Relaxed structures: Pnma Sr2Sn(001) on Pnma SrCaSn(001)

1 cell of Sr2Sn(001) on 1 of SrCaSn(001), with [010] along [010]; the film is strained by +0.4% and −3.9% in the plane and +1.8% along its normal. The learned potential PET-MAD placed the film on the substrate, for up to three pairs of terminations. DFT then relaxed up to 6 Å on each side of the interface, with the rest of the substrate held and the rest of the film rigid, and the same atoms of each slab alone.

The interface (10 Ca, 20 Sn and 30 Sr atoms), relaxed in r2SCAN+rVV10:
60
Lattice="5.1412 0 0 0 8.4172 0 0 0 61.44" pbc="T T F"
Sr 3.856 3.979 6.743
Sn 1.286 2.07 7.473
Ca 1.28 7.352 7.574
Ca 3.856 1.185 9.039
Sn 3.852 6.388 9.308
Sr 1.285 4.063 10.126
Sr 1.287 8.272 11.379
Sn 3.856 2.221 12.106
Ca 3.856 5.463 12.479
Ca 1.285 2.954 13.839
Sn 1.285 6.196 14.212
Sr 3.856 0.182 14.911
Sr 3.856 4.39 16.211
Sn 1.285 1.988 16.91
Ca 1.285 7.162 17.282
Ca 3.856 1.255 18.643
Sn 3.856 6.43 19.015
Sr 1.285 4.027 19.714
Sr 1.285 8.235 21.014
Sn 3.856 2.221 21.713
Ca 3.856 5.463 22.086
Ca 1.285 2.954 23.446
Sn 1.285 6.196 23.819
Sr 3.854 0.175 24.521
Sr 3.857 4.397 25.809
Sn 1.285 1.992 26.501
Ca 1.286 7.169 26.88
Ca 3.854 1.264 28.235
Sn 3.854 6.452 28.596
Sr 1.284 4.023 29.296
Sr 1.283 8.315 30.637
Sn 3.851 2.203 31.314
Sr 3.852 5.6 31.799
Sr 1.279 2.986 33.246
Sn 1.283 6.382 33.695
Sr 3.854 0.292 34.365
Sr 3.851 4.503 35.807
Sn 1.282 2.19 36.482
Sr 1.282 7.221 36.904
Sr 3.853 1.398 38.385
Sn 3.853 6.423 38.806
Sr 1.282 4.113 39.482
Sr 1.286 8.322 40.933
Sn 3.855 2.217 41.609
Sr 3.854 5.604 42.029
Sr 1.283 3.01 43.514
Sn 1.283 6.401 43.934
Sr 3.854 0.294 44.61
Sr 3.851 4.503 46.061
Sn 1.282 2.19 46.736
Sr 1.282 7.221 47.158
Sr 3.853 1.398 48.639
Sn 3.853 6.423 49.06
Sr 1.282 4.113 49.736
Sr 1.285 8.34 51.167
Sn 3.855 2.171 51.952
Sr 3.852 5.491 52.231
Sr 1.282 3.131 53.958
Sn 1.281 6.449 53.957
Sr 3.853 8.27 54.697

The strained slab of Pnma Sr2Sn(001) alone (10 Sn and 20 Sr atoms), relaxed in r2SCAN+rVV10:
30
Lattice="5.1412 0 0 0 8.4172 0 0 0 38.4" pbc="T T F"
Sr 1.282 0.348 7.287
Sn 3.853 2.168 7.974
Sr 3.852 5.499 8.066
Sr 1.282 3.124 9.749
Sn 1.282 6.463 10.012
Sr 3.853 0.297 10.796
Sr 3.851 4.503 12.232
Sn 1.282 2.19 12.908
Sr 1.282 7.221 13.33
Sr 3.853 1.398 14.811
Sn 3.853 6.423 15.231
Sr 1.282 4.113 15.907
Sr 1.286 8.322 17.359
Sn 3.855 2.217 18.035
Sr 3.854 5.604 18.455
Sr 1.283 3.01 19.94
Sn 1.283 6.401 20.36
Sr 3.854 0.294 21.036
Sr 3.851 4.503 22.487
Sn 1.282 2.19 23.162
Sr 1.282 7.221 23.584
Sr 3.853 1.398 25.065
Sn 3.853 6.423 25.485
Sr 1.282 4.113 26.162
Sr 1.285 8.34 27.593
Sn 3.855 2.171 28.378
Sr 3.852 5.491 28.656
Sr 1.282 3.131 30.383
Sn 1.281 6.449 30.383
Sr 3.853 8.27 31.123
